Relaxed crystal structures

TiV9O25 (P21/m), relaxed in r2SCAN+U:
{"group": "P2_1/m", "cell": {"a": 11.685, "b": 17.869, "c": 4.178, "beta": 90.35}, "sites": [["Ti", "2e", 0.1054, 0.25, 0.9552], ["V", "4f", 0.103, 0.049, 0.8943], ["V", "4f", 0.1012, 0.649, 0.8949], ["V", "2e", 0.4081, 0.25, 0.8761], ["V", "4f", 0.3988, 0.0504, 0.8901], ["V", "4f", 0.3957, 0.649, 0.8963], ["O", "2e", 0.1092, 0.25, 0.4909], ["O", "4f", 0.1031, 0.0489, 0.5166], ["O", "4f", 0.1013, 0.6497, 0.5172], ["O", "2e", 0.4064, 0.25, 0.4984], ["O", "4f", 0.3976, 0.0501, 0.5126], ["O", "4f", 0.3942, 0.6492, 0.519], ["O", "2e", 0.9309, 0.25, 0.0076], ["O", "4f", 0.93, 0.0493, -0.0015], ["O", "4f", 0.9332, 0.6469, 0.0001], ["O", "2e", 0.5732, 0.25, -0.0011], ["O", "4f", 0.5691, 0.0493, 0.0037], ["O", "4f", 0.5637, 0.6501, 0.0127], ["O", "2e", 0.2599, 0.25, -0.0336], ["O", "4f", 0.2518, 0.0514, -0.008], ["O", "4f", 0.2488, 0.6486, -0.001]]}

TiV9O25 (P-1), relaxed in r2SCAN+U:
{"group": "P-1", "cell": {"a": 14.259, "b": 14.242, "c": 7.709, "alpha": 111.8, "beta": 137.81, "gamma": 89.87}, "sites": [["Ti", "2i", 0.1623, 0.2065, 0.2801], ["V", "2i", 0.5761, 0.4123, 0.3086], ["V", "2i", 0.9791, 0.6151, 0.3211], ["V", "2i", 0.3767, 0.813, 0.3178], ["V", "2i", 0.7817, 0.0167, 0.3356], ["V", "2i", 0.9441, 0.3511, -0.0109], ["V", "2i", 0.3495, 0.5489, 0.0013], ["V", "2i", 0.7521, 0.7521, 0.01], ["V", "2i", 0.1476, 0.9448, -0.0167], ["V", "2i", 0.5491, 0.1493, -0.0016], ["O", "2i", 0.3359, 0.2923, 0.7078], ["O", "2i", 0.7199, 0.484, 0.6744], ["O", "2i", 0.1237, 0.687, 0.6872], ["O", "2i", 0.5244, 0.8872, 0.6835], ["O", "2i", 0.9298, 0.0924, 0.7061], ["O", "2i", 0.0947, 0.3204, 0.2093], ["O", "2i", 0.021, 0.1616, 0.2444], ["O", "2i", 0.1709, 0.0637, 0.2001], ["O", "2i", 0.2677, 0.2349, 0.2255], ["O", "2i", 0.5026, 0.5194, 0.2308], ["O", "2i", 0.4118, 0.3524, 0.2047], ["O", "2i", 0.5798, 0.2713, 0.2256], ["O", "2i", 0.6629, 0.4347, 0.2244], ["O", "2i", 0.9034, 0.7182, 0.2264], ["O", "2i", 0.816, 0.5573, 0.2214], ["O", "2i", 0.975, 0.4727, 0.2198], ["O", "2i", 0.0686, 0.6341, 0.2376], ["O", "2i", 0.2999, 0.9155, 0.2192], ["O", "2i", 0.2217, 0.7567, 0.2327], ["O", "2i", 0.3796, 0.672, 0.2249], ["O", "2i", 0.4601, 0.8325, 0.219], ["O", "2i", 0.6985, 0.1157, 0.2268], ["O", "2i", 0.6222, 0.9562, 0.2361], ["O", "2i", 0.7857, 0.8769, 0.2406], ["O", "2i", 0.8643, 0.0383, 0.2401]]}

HfV9O25 (P-1), relaxed in r2SCAN+U:
{"group": "P-1", "cell": {"a": 14.393, "b": 14.385, "c": 7.735, "alpha": 111.82, "beta": 138.2, "gamma": 90.04}, "sites": [["Hf", "2i", 0.1593, 0.2055, 0.2717], ["V", "2i", 0.5732, 0.4106, 0.2948], ["V", "2i", 0.9784, 0.6169, 0.3194], ["V", "2i", 0.3765, 0.8107, 0.3152], ["V", "2i", 0.7827, 0.0182, 0.343], ["V", "2i", 0.9401, 0.3534, -0.0162], ["V", "2i", 0.3497, 0.5481, 0.0034], ["V", "2i", 0.7547, 0.755, 0.0256], ["V", "2i", 0.1526, 0.9427, -0.0182], ["V", "2i", 0.5499, 0.1497, 0.0002], ["O", "2i", 0.3541, 0.3016, 0.7463], ["O", "2i", 0.7162, 0.4822, 0.6651], ["O", "2i", 0.1243, 0.6873, 0.6892], ["O", "2i", 0.5259, 0.8857, 0.6847], ["O", "2i", 0.9348, 0.0974, 0.7232], ["O", "2i", 0.0951, 0.3289, 0.216], ["O", "2i", 0.016, 0.1637, 0.2527], ["O", "2i", 0.1745, 0.0584, 0.2012], ["O", "2i", 0.2743, 0.2353, 0.2214], ["O", "2i", 0.5045, 0.5218, 0.2365], ["O", "2i", 0.4072, 0.3487, 0.1836], ["O", "2i", 0.5833, 0.2714, 0.2292], ["O", "2i", 0.6656, 0.4373, 0.2278], ["O", "2i", 0.9059, 0.7195, 0.2304], ["O", "2i", 0.8149, 0.5584, 0.2178], ["O", "2i", 0.9692, 0.474, 0.2096], ["O", "2i", 0.0713, 0.6353, 0.244], ["O", "2i", 0.3037, 0.9141, 0.2206], ["O", "2i", 0.2229, 0.7562, 0.2319], ["O", "2i", 0.3799, 0.6717, 0.2239], ["O", "2i", 0.4589, 0.8317, 0.2155], ["O", "2i", 0.697, 0.1144, 0.2289], ["O", "2i", 0.6243, 0.9556, 0.2393], ["O", "2i", 0.7918, 0.8813, 0.2595], ["O", "2i", 0.8594, 0.0377, 0.2404]]}

SnV9O25 (P-1), relaxed in r2SCAN+U:
{"group": "P-1", "cell": {"a": 14.33, "b": 14.325, "c": 7.703, "alpha": 111.79, "beta": 138.12, "gamma": 90.06}, "sites": [["Sn", "2i", 0.1518, 0.2014, 0.2537], ["V", "2i", 0.5732, 0.4109, 0.2984], ["V", "2i", 0.9788, 0.6161, 0.3202], ["V", "2i", 0.3765, 0.8112, 0.3156], ["V", "2i", 0.7834, 0.018, 0.3429], ["V", "2i", 0.9434, 0.3532, -0.0103], ["V", "2i", 0.3495, 0.548, 0.0029], ["V", "2i", 0.7549, 0.7554, 0.0234], ["V", "2i", 0.1518, 0.9434, -0.0157], ["V", "2i", 0.5493, 0.1491, -0.0019], ["O", "2i", 0.3477, 0.2974, 0.7317], ["O", "2i", 0.718, 0.4821, 0.6689], ["O", "2i", 0.1254, 0.6884, 0.6907], ["O", "2i", 0.5248, 0.8852, 0.6856], ["O", "2i", 0.9364, 0.0985, 0.7258], ["O", "2i", 0.1013, 0.3303, 0.2232], ["O", "2i", 0.015, 0.1664, 0.2524], ["O", "2i", 0.1715, 0.0575, 0.2048], ["O", "2i", 0.2749, 0.2311, 0.2218], ["O", "2i", 0.5051, 0.5218, 0.2386], ["O", "2i", 0.4087, 0.3489, 0.19], ["O", "2i", 0.5826, 0.2703, 0.2285], ["O", "2i", 0.6633, 0.4351, 0.2234], ["O", "2i", 0.9052, 0.7197, 0.2255], ["O", "2i", 0.8156, 0.5597, 0.2205], ["O", "2i", 0.9721, 0.4742, 0.217], ["O", "2i", 0.0705, 0.6345, 0.2411], ["O", "2i", 0.3052, 0.9158, 0.2246], ["O", "2i", 0.2187, 0.7568, 0.2263], ["O", "2i", 0.3767, 0.6705, 0.2218], ["O", "2i", 0.461, 0.8318, 0.2202], ["O", "2i", 0.6984, 0.1148, 0.2266], ["O", "2i", 0.624, 0.9577, 0.2392], ["O", "2i", 0.7923, 0.8818, 0.2621], ["O", "2i", 0.8601, 0.036, 0.2375]]}

TiV9O25 (P-1), relaxed in HSE06:
{"group": "P-1", "cell": {"a": 14.314, "b": 14.239, "c": 8.036, "alpha": 111.09, "beta": 135.71, "gamma": 89.61}, "sites": [["Ti", "2i", 0.3624, 0.8057, 0.2795], ["V", "2i", 0.7713, 0.0111, 0.2972], ["V", "2i", 0.1664, 0.2099, 0.2888], ["V", "2i", 0.565, 0.4069, 0.2902], ["V", "2i", 0.9691, 0.609, 0.3033], ["V", "2i", 0.9462, 0.3494, -0.0106], ["V", "2i", 0.3418, 0.5428, -0.0241], ["V", "2i", 0.7546, 0.752, 0.0112], ["V", "2i", 0.1408, 0.9485, -0.0191], ["V", "2i", 0.5467, 0.1476, -0.0071], ["O", "2i", 0.5155, 0.8814, 0.6575], ["O", "2i", 0.8941, 0.0751, 0.6178], ["O", "2i", 0.2982, 0.2754, 0.6097], ["O", "2i", 0.6891, 0.4706, 0.6109], ["O", "2i", 0.1038, 0.673, 0.6247], ["O", "2i", 0.2683, 0.903, 0.1738], ["O", "2i", 0.2204, 0.7419, 0.2236], ["O", "2i", 0.3697, 0.6656, 0.1698], ["O", "2i", 0.4583, 0.8468, 0.2215], ["O", "2i", 0.6809, 0.1072, 0.1974], ["O", "2i", 0.6121, 0.9405, 0.1941], ["O", "2i", 0.7857, 0.8761, 0.2131], ["O", "2i", 0.8598, 0.0454, 0.2279], ["O", "2i", 0.0744, 0.3044, 0.1921], ["O", "2i", 0.0227, 0.1393, 0.2144], ["O", "2i", 0.1798, 0.0738, 0.1893], ["O", "2i", 0.2421, 0.2404, 0.1892], ["O", "2i", 0.4699, 0.501, 0.1841], ["O", "2i", 0.409, 0.336, 0.1898], ["O", "2i", 0.5796, 0.2736, 0.1947], ["O", "2i", 0.6511, 0.4477, 0.2194], ["O", "2i", 0.8851, 0.708, 0.213], ["O", "2i", 0.8254, 0.5468, 0.2344], ["O", "2i", 0.9748, 0.4724, 0.1918], ["O", "2i", 0.0455, 0.6389, 0.1992]]}

TiV9O25 (P1), relaxed in r2SCAN+U:
{"group": "P1", "cell": {"a": 14.281, "b": 14.204, "c": 7.818, "alpha": 111.57, "beta": 137.07, "gamma": 89.76}, "sites": [["Ti", "1a", 0.1702, 0.2103, 0.3025], ["Ti", "1a", 0.4916, 0.372, 0.102], ["V", "1a", 0.9787, 0.6156, 0.3176], ["V", "1a", 0.3704, 0.8124, 0.3072], ["V", "1a", 0.7861, 0.0172, 0.345], ["V", "1a", 0.82, 0.7871, 0.6825], ["V", "1a", 0.2257, 0.9869, 0.6874], ["V", "1a", 0.6274, 0.1876, 0.6934], ["V", "1a", 0.0189, 0.3853, 0.6773], ["V", "1a", 0.4224, 0.5881, 0.6807], ["V", "1a", 0.9473, 0.3507, -0.0039], ["V", "1a", 0.3379, 0.5502, -0.0227], ["V", "1a", 0.7511, 0.7524, 0.0046], ["V", "1a", 0.1427, 0.9442, -0.0169], ["V", "1a", 0.5536, 0.1485, 0.0058], ["V", "1a", 0.0391, 0.6465, -0.0199], ["V", "1a", 0.65, 0.4525, -0.0053], ["V", "1a", 0.2464, 0.2488, -0.0047], ["V", "1a", 0.8547, 0.0523, 0.0203], ["V", "1a", 0.4564, 0.8524, 0.0099], ["O", "1a", 0.3348, 0.2905, 0.7071], ["O", "1a", 0.1196, 0.6854, 0.6692], ["O", "1a", 0.5619, 0.902, 0.6771], ["O", "1a", 0.4656, 0.8679, 0.6682], ["O", "1a", 0.9286, 0.0887, 0.699], ["O", "1a", 0.677, 0.721, 0.3317], ["O", "1a", 0.0868, 0.9147, 0.3364], ["O", "1a", 0.4868, 0.1154, 0.3424], ["O", "1a", 0.878, 0.3127, 0.3261], ["O", "1a", 0.2844, 0.5196, 0.3296], ["O", "1a", 0.0948, 0.3178, 0.2173], ["O", "1a", 0.0191, 0.1534, 0.2348], ["O", "1a", 0.175, 0.0652, 0.2066], ["O", "1a", 0.2621, 0.2351, 0.2204], ["O", "1a", 0.483, 0.5161, 0.1942], ["O", "1a", 0.4095, 0.3504, 0.2048], ["O", "1a", 0.5802, 0.2719, 0.2159], ["O", "1a", 0.6571, 0.4386, 0.2106], ["O", "1a", 0.8967, 0.7158, 0.2164], ["O", "1a", 0.8136, 0.5548, 0.2075], ["O", "1a", 0.973, 0.4729, 0.2108], ["O", "1a", 0.0512, 0.6317, 0.2043], ["O", "1a", 0.2911, 0.9073, 0.2015], ["O", "1a", 0.197, 0.7478, 0.1846], ["O", "1a", 0.3657, 0.6749, 0.1986], ["O", "1a", 0.4563, 0.8328, 0.2066], ["O", "1a", 0.6982, 0.1132, 0.2307], ["O", "1a", 0.63, 0.9545, 0.2512], ["O", "1a", 0.7849, 0.8768, 0.2309], ["O", "1a", 0.8675, 0.0426, 0.2475], ["O", "1a", 0.8907, 0.6804, 0.7601], ["O", "1a", 0.9772, 0.8432, 0.7671], ["O", "1a", 0.8279, 0.9296, 0.8033], ["O", "1a", 0.7382, 0.7646, 0.7808], ["O", "1a", 0.3119, 0.8903, 0.7949], ["O", "1a", 0.3841, 0.0508, 0.7828], ["O", "1a", 0.2177, 0.1255, 0.7768], ["O", "1a", 0.1372, 0.9608, 0.7719], ["O", "1a", 0.7121, 0.0888, 0.7973], ["O", "1a", 0.7833, 0.2478, 0.7805], ["O", "1a", 0.621, 0.3279, 0.7809], ["O", "1a", 0.5453, 0.1637, 0.788], ["O", "1a", 0.101, 0.2859, 0.7803], ["O", "1a", 0.1753, 0.4462, 0.7638], ["O", "1a", 0.0123, 0.5239, 0.7636], ["O", "1a", 0.9376, 0.3654, 0.7773], ["O", "1a", 0.5008, 0.4856, 0.7741], ["O", "1a", 0.5866, 0.6504, 0.7886], ["O", "1a", 0.4209, 0.7265, 0.7825], ["O", "1a", 0.3305, 0.5618, 0.7597]]}
